Relaxed structures: Ca(111) on Al-ended Nb2AlC(0001) (211 MAX structure)

The metal film is strained to fit the substrate, and the learned potential PET-MAD placed it. DFT then relaxed the substrate's upper half and the film's two nearest planes, with the rest of the film rigid.

The interface (24 Al, 24 C, 28 Ca and 48 Nb atoms), relaxed in r2SCAN+rVV10:
124
Lattice="-9.2969 5.3676 0 0 -10.7351 0 0 0 34.9783" pbc="T T F"
Nb -3.098 -8.944 5.5
Nb -7.746 -6.26 5.5
Nb -4.647 -6.26 5.5
Nb -1.548 -6.26 5.5
Nb -9.296 -3.577 5.5
Nb -6.197 -3.577 5.5
Nb -3.098 -3.577 5.5
Nb -7.746 -0.893 5.5
Nb -4.647 -0.893 5.5
Nb -1.548 -0.893 5.5
Nb -9.296 1.791 5.5
Nb -6.197 1.791 5.5
C -4.647 -8.05 6.677
C -1.549 -8.05 6.677
C -9.296 -5.366 6.677
C -6.197 -5.366 6.677
C -3.098 -5.366 6.677
C -7.746 -2.682 6.677
C -4.647 -2.682 6.677
C -1.549 -2.682 6.677
C -9.296 0.002 6.677
C -6.197 0.002 6.677
C -3.098 0.002 6.677
C -7.746 2.686 6.677
Nb -1.549 -9.839 7.939
Nb -6.198 -7.155 7.939
Nb -3.099 -7.155 7.939
Nb 0 -7.155 7.939
Nb -7.747 -4.471 7.939
Nb -4.648 -4.471 7.939
Nb -1.549 -4.471 7.939
Nb -6.198 -1.787 7.939
Nb -3.099 -1.787 7.939
Nb 0 -1.787 7.939
Nb -7.747 0.896 7.939
Nb -4.648 0.896 7.939
Al 0 -8.946 10.19
Al -4.648 -6.262 10.19
Al -1.55 -6.262 10.19
Al -6.198 -3.578 10.19
Al -3.099 -3.578 10.19
Al 0 -3.578 10.19
Al -7.747 -0.895 10.19
Al -4.648 -0.895 10.19
Al -1.55 -0.895 10.19
Al -6.198 1.789 10.19
Al -3.099 1.789 10.19
Al -7.747 4.473 10.19
Nb -3.12 -7.154 12.38
Nb -7.729 -4.479 12.423
Nb -4.662 -4.463 12.442
Nb -1.556 -4.454 12.422
Nb -9.284 -1.774 12.379
Nb -6.183 -1.785 12.442
Nb -3.104 -1.805 12.443
Nb -7.742 0.913 12.447
Nb -4.663 0.88 12.423
Nb -1.544 0.874 12.381
Nb -9.286 3.564 12.448
Nb -6.217 3.574 12.448
C -1.55 -8.052 13.575
C -9.268 -5.378 13.661
C -6.193 -5.355 13.706
C -3.122 -5.359 13.652
C -0.009 -5.337 13.658
C -7.729 -2.67 13.652
C -4.65 -2.684 13.717
C -1.567 -2.685 13.705
C -6.19 -0.013 13.704
C -3.098 -0.025 13.654
C -4.673 2.661 13.66
C -7.749 2.683 13.759
Nb -3.082 -8.954 14.815
Nb -0.004 -8.927 14.815
Nb -1.566 -6.275 14.814
Nb -4.645 -6.296 14.89
Nb -7.779 -0.882 14.887
Nb -1.526 -0.875 14.893
Nb -7.717 -6.239 14.981
Nb -6.202 -3.558 14.962
Nb -3.118 -3.593 14.962
Nb -0.04 -3.564 14.978
Nb -4.631 -0.904 14.965
Nb -6.195 1.748 14.979
Al -1.458 -9.709 16.997
Al -3.025 -7.299 16.992
Al -0.15 -7.145 16.991
Al -1.74 -4.773 17.187
Al -7.909 -4.172 17.188
Al -4.309 0.892 17.19
Al -4.87 -4.844 17.268
Al -2.691 -1.797 17.268
Al -6.422 -1.429 17.271
Al -8.072 0.856 17.29
Al -6.007 3.318 17.293
Al -9.181 3.864 17.29
Ca -4.669 -2.7 19.582
Ca -7.24 -5.788 19.783
Ca -0.709 -3.372 19.783
Ca -2.035 0.224 19.843
Ca -6.058 1.066 19.781
Ca -3.487 -6.475 19.854
Ca -8.528 -1.837 19.869
Ca -1.144 -5.787 23.059
Ca -5.137 -4.989 23.064
Ca -9.12 -4.257 23.057
Ca -2.495 -1.968 23.06
Ca -6.428 -1.196 23.064
Ca -3.802 1.888 23.06
Ca -7.777 2.628 23.054
Ca -1.6 -8.088 26.224
Ca -5.584 -7.321 26.224
Ca -2.928 -4.254 26.224
Ca -6.912 -3.487 26.224
Ca -0.272 -1.187 26.224
Ca -4.256 -0.42 26.224
Ca -8.241 0.347 26.224
Ca -3.371 -6.554 29.427
Ca -7.355 -5.787 29.427
Ca -0.714 -3.487 29.427
Ca -4.699 -2.72 29.427
Ca -8.683 -1.953 29.427
Ca -2.043 0.347 29.427
Ca -6.027 1.114 29.427

The strained film alone (28 Ca atoms), relaxed in r2SCAN+rVV10:
28
Lattice="-9.2969 5.3676 0 0 -10.7351 0 0 0 34.9783" pbc="T T F"
Ca -3.366 -6.556 20.016
Ca -7.335 -5.787 20.024
Ca -0.716 -3.474 20.023
Ca -4.692 -2.717 20.031
Ca -8.682 -1.951 20.015
Ca -2.03 0.352 20.017
Ca -6.031 1.103 20.024
Ca -1.154 -5.782 23.077
Ca -5.134 -5.016 23.087
Ca -9.12 -4.252 23.078
Ca -2.484 -1.948 23.088
Ca -6.467 -1.188 23.087
Ca -3.812 1.881 23.077
Ca -7.794 2.651 23.083
Ca -1.6 -8.088 26.224
Ca -5.584 -7.321 26.224
Ca -2.928 -4.254 26.224
Ca -6.912 -3.487 26.224
Ca -0.272 -1.187 26.224
Ca -4.256 -0.42 26.224
Ca -8.241 0.347 26.224
Ca -3.371 -6.554 29.427
Ca -7.355 -5.787 29.427
Ca -0.714 -3.487 29.427
Ca -4.699 -2.72 29.427
Ca -8.683 -1.953 29.427
Ca -2.043 0.347 29.427
Ca -6.027 1.114 29.427

The substrate's slab alone (24 Al, 24 C and 48 Nb atoms), relaxed in r2SCAN+rVV10:
96
Lattice="-9.2969 5.3676 0 0 -10.7351 0 0 0 34.9783" pbc="T T F"
Nb -3.098 -8.944 5.5
Nb -7.746 -6.26 5.5
Nb -4.647 -6.26 5.5
Nb -1.548 -6.26 5.5
Nb -9.296 -3.577 5.5
Nb -6.197 -3.577 5.5
Nb -3.098 -3.577 5.5
Nb -7.746 -0.893 5.5
Nb -4.647 -0.893 5.5
Nb -1.548 -0.893 5.5
Nb -9.296 1.791 5.5
Nb -6.197 1.791 5.5
C -4.647 -8.05 6.677
C -1.549 -8.05 6.677
C -9.296 -5.366 6.677
C -6.197 -5.366 6.677
C -3.098 -5.366 6.677
C -7.746 -2.682 6.677
C -4.647 -2.682 6.677
C -1.549 -2.682 6.677
C -9.296 0.002 6.677
C -6.197 0.002 6.677
C -3.098 0.002 6.677
C -7.746 2.686 6.677
Nb -1.549 -9.839 7.939
Nb -6.198 -7.155 7.939
Nb -3.099 -7.155 7.939
Nb 0 -7.155 7.939
Nb -7.747 -4.471 7.939
Nb -4.648 -4.471 7.939
Nb -1.549 -4.471 7.939
Nb -6.198 -1.787 7.939
Nb -3.099 -1.787 7.939
Nb 0 -1.787 7.939
Nb -7.747 0.896 7.939
Nb -4.648 0.896 7.939
Al 0 -8.946 10.19
Al -4.648 -6.262 10.19
Al -1.55 -6.262 10.19
Al -6.198 -3.578 10.19
Al -3.099 -3.578 10.19
Al 0 -3.578 10.19
Al -7.747 -0.895 10.19
Al -4.648 -0.895 10.19
Al -1.55 -0.895 10.19
Al -6.198 1.789 10.19
Al -3.099 1.789 10.19
Al -7.747 4.473 10.19
Nb -3.099 -7.157 12.423
Nb 0 -7.157 12.423
Nb -7.747 -4.473 12.423
Nb -4.648 -4.473 12.423
Nb -1.55 -4.473 12.423
Nb -6.198 -1.789 12.423
Nb -3.099 -1.789 12.423
Nb 0 -1.789 12.423
Nb -7.747 0.895 12.423
Nb -4.648 0.895 12.423
Nb -1.55 0.895 12.423
Nb -6.198 3.578 12.423
C -1.548 -8.052 13.669
C -6.197 -5.368 13.669
C -3.098 -5.368 13.669
C -7.746 -2.684 13.669
C -4.647 -2.684 13.669
C -1.548 -2.684 13.669
C -9.296 0 13.669
C -6.197 0 13.669
C -3.098 0 13.669
C -7.746 2.683 13.669
C -4.647 2.683 13.669
C -9.296 5.367 13.669
Nb -4.646 -6.263 14.922
Nb -1.547 -6.263 14.922
Nb -9.294 -3.58 14.922
Nb -6.195 -3.58 14.922
Nb -3.096 -3.58 14.922
Nb -7.745 -0.896 14.922
Nb -4.646 -0.896 14.922
Nb -1.547 -0.896 14.922
Nb -9.294 1.788 14.922
Nb -6.195 1.788 14.922
Nb -3.096 1.788 14.922
Nb -7.745 4.472 14.922
Al -3.099 -7.157 17.129
Al 0 -7.157 17.129
Al -7.747 -4.473 17.129
Al -4.648 -4.473 17.129
Al -1.549 -4.473 17.129
Al -6.198 -1.789 17.129
Al -3.099 -1.789 17.129
Al 0 -1.789 17.129
Al -7.747 0.894 17.129
Al -4.648 0.894 17.129
Al -1.549 0.894 17.129
Al -6.198 3.578 17.129

The strained film alone (28 Ca atoms), relaxed in r2SCAN+rVV10:
28
Lattice="-9.2969 5.3676 0 0 -10.7351 0 0 0 34.9783" pbc="T T F"
Ca -3.366 -6.539 19.454
Ca -7.351 -5.772 19.454
Ca -0.71 -3.472 19.454
Ca -4.694 -2.705 19.454
Ca -8.679 -1.938 19.454
Ca -2.038 0.362 19.454
Ca -6.023 1.129 19.454
Ca -1.147 -5.781 22.559
Ca -5.132 -5.014 22.559
Ca -9.116 -4.248 22.559
Ca -2.475 -1.947 22.559
Ca -6.46 -1.18 22.559
Ca -3.804 1.887 22.559
Ca -7.788 2.654 22.559
Ca -1.591 -8.083 25.744
Ca -5.576 -7.316 25.744
Ca -2.92 -4.249 25.744
Ca -6.904 -3.483 25.744
Ca -0.263 -1.182 25.744
Ca -4.248 -0.415 25.744
Ca -8.232 0.351 25.744
Ca -3.362 -6.55 28.948
Ca -7.347 -5.783 28.948
Ca -0.706 -3.483 28.948
Ca -4.69 -2.716 28.948
Ca -8.675 -1.949 28.948
Ca -2.034 0.351 28.948
Ca -6.018 1.118 28.948
